Relaxed crystal structures

KMnSb2 (I4/mmm), relaxed in r2SCAN+rVV10:
{"group": "I4/mmm", "cell": {"a": 4.25, "c": 26.851}, "sites": [["K", "4e", 0, 0, 0.1154], ["Mn", "4d", 0, 0.5, 0.25], ["Sb", "4c", 0, 0.5, 0], ["Sb", "4e", 0, 0, 0.3141]]}

CsZnSb2 (I4/mmm), relaxed in r2SCAN+rVV10:
{"group": "I4/mmm", "cell": {"a": 4.255, "c": 29.82}, "sites": [["Cs", "4e", 0, 0, 0.1144], ["Zn", "4d", 0, 0.5, 0.25], ["Sb", "4c", 0, 0.5, 0], ["Sb", "4e", 0, 0, 0.3064]]}

CsZnSb2 (P4/nmm), relaxed in r2SCAN+rVV10:
{"group": "P4/nmm", "origin": 2, "cell": {"a": 4.254, "c": 14.921}, "sites": [["Cs", "2c", 0.25, 0.25, 0.2288], ["Zn", "2b", 0.75, 0.25, 0.5], ["Sb", "2a", 0.75, 0.25, 0], ["Sb", "2c", 0.25, 0.25, 0.6128]]}

KZnSb2 (P4/nmm), relaxed in r2SCAN+rVV10:
{"group": "P4/nmm", "origin": 2, "cell": {"a": 4.216, "c": 13.476}, "sites": [["K", "2c", 0.25, 0.25, 0.228], ["Zn", "2b", 0.75, 0.25, 0.5], ["Sb", "2a", 0.75, 0.25, 0], ["Sb", "2c", 0.25, 0.25, 0.627]]}

KZnSb2 (P4/nmm), relaxed in r2SCAN+rVV10:
{"group": "P4/nmm", "origin": 2, "cell": {"a": 4.055, "c": 14.165}, "sites": [["K", "2c", 0.25, 0.25, 0.218], ["Zn", "2b", 0.75, 0.25, 0.5], ["Sb", "2c", 0.25, 0.25, 0.9613], ["Sb", "2c", 0.25, 0.25, 0.6251]]}

KFeSb2 (Pmma), relaxed in r2SCAN+rVV10:
{"group": "Pmma", "cell": {"a": 5.993, "b": 5.908, "c": 13.133}, "sites": [["K", "2e", 0.25, 0, 0.2694], ["K", "2f", 0.25, 0.5, 0.7288], ["Fe", "4g", 0, 0.2737, 0], ["Sb", "2e", 0.25, 0, 0.8872], ["Sb", "2f", 0.25, 0.5, 0.1282], ["Sb", "4h", 0, 0.2495, 0.5]]}

BaCuSb2 (I4/mmm), relaxed in PBE:
{"group": "I4/mmm", "cell": {"a": 4.518, "c": 22.97}, "sites": [["Ba", "4e", 0, 0, 0.1252], ["Cu", "4d", 0, 0.5, 0.25], ["Sb", "4c", 0, 0.5, 0], ["Sb", "4e", 0, 0, 0.3091]]}

KBaZn2Sb4 (P4mm), relaxed in r2SCAN+rVV10:
{"group": "P4mm", "cell": {"a": 4.347, "c": 12.709}, "sites": [["Sb", "2c", 0.5, 0, 0], ["Ba", "1a", 0, 0, 0.231], ["Sb", "1b", 0.5, 0.5, 0.36], ["Zn", "2c", 0.5, 0, 0.494], ["Sb", "1a", 0, 0, 0.6201], ["K", "1b", 0.5, 0.5, 0.7638]]}

CsBaZn2Sb4 (P4mm), relaxed in r2SCAN+rVV10:
{"group": "P4mm", "cell": {"a": 4.365, "c": 13.45}, "sites": [["Sb", "2c", 0.5, 0, 0], ["Ba", "1a", 0, 0, 0.2186], ["Sb", "1b", 0.5, 0.5, 0.3388], ["Zn", "2c", 0.5, 0, 0.4652], ["Sb", "1a", 0, 0, 0.5822], ["Cs", "1b", 0.5, 0.5, 0.7509]]}

RbRaZn2Sb4 (P4mm), relaxed in r2SCAN+rVV10:
{"group": "P4mm", "cell": {"a": 4.376, "c": 13.265}, "sites": [["Sb", "2c", 0.5, 0, 0], ["Ra", "1a", 0, 0, 0.229], ["Sb", "1b", 0.5, 0.5, 0.363], ["Zn", "2c", 0.5, 0, 0.4902], ["Sb", "1a", 0, 0, 0.6094], ["Rb", "1b", 0.5, 0.5, 0.7616]]}

Ba2Zn2Sb3As (I4mm), relaxed in r2SCAN+rVV10:
{"group": "I4mm", "cell": {"a": 4.371, "c": 23.736}, "sites": [["Sb", "4b", 0, 0.5, 0], ["Ba", "2a", 0, 0, 0.1183], ["Sb", "2a", 0, 0, 0.6887], ["Zn", "4b", 0, 0.5, 0.2569], ["As", "2a", 0, 0, 0.3177], ["Ba", "2a", 0, 0, 0.8811]]}

RbZnSb2 (P4/nmm), relaxed in r2SCAN+rVV10:
{"group": "P4/nmm", "origin": 2, "cell": {"a": 4.234, "c": 14.137}, "sites": [["Rb", "2c", 0.25, 0.25, 0.2286], ["Zn", "2b", 0.75, 0.25, 0.5], ["Sb", "2a", 0.75, 0.25, 0], ["Sb", "2c", 0.25, 0.25, 0.6202]]}

Sr2Zn2Sb3As (I4mm), relaxed in PBE:
{"group": "I4mm", "cell": {"a": 4.358, "c": 22.759}, "sites": [["Sb", "4b", 0, 0.5, 0], ["Sr", "2a", 0, 0, 0.1175], ["Sb", "2a", 0, 0, 0.6819], ["Zn", "4b", 0, 0.5, 0.2568], ["As", "2a", 0, 0, 0.3235], ["Sr", "2a", 0, 0, 0.8819]]}

Sr2Zn2Sb3As (I4mm), relaxed in r2SCAN+rVV10:
{"group": "I4mm", "cell": {"a": 4.306, "c": 22.554}, "sites": [["Sb", "4b", 0, 0.5, 0], ["Sr", "2a", 0, 0, 0.1172], ["Sb", "2a", 0, 0, 0.6829], ["Zn", "4b", 0, 0.5, 0.2569], ["As", "2a", 0, 0, 0.3229], ["Sr", "2a", 0, 0, 0.8823]]}

Ba2Zn2Sb3As (P4mm), relaxed in r2SCAN+rVV10:
{"group": "P4mm", "cell": {"a": 4.371, "c": 11.885}, "sites": [["Sb", "2c", 0.5, 0, 0], ["Ba", "1a", 0, 0, 0.2377], ["Sb", "1b", 0.5, 0.5, 0.3777], ["Zn", "2c", 0.5, 0, 0.5139], ["As", "1a", 0, 0, 0.6351], ["Ba", "1b", 0.5, 0.5, 0.7609]]}
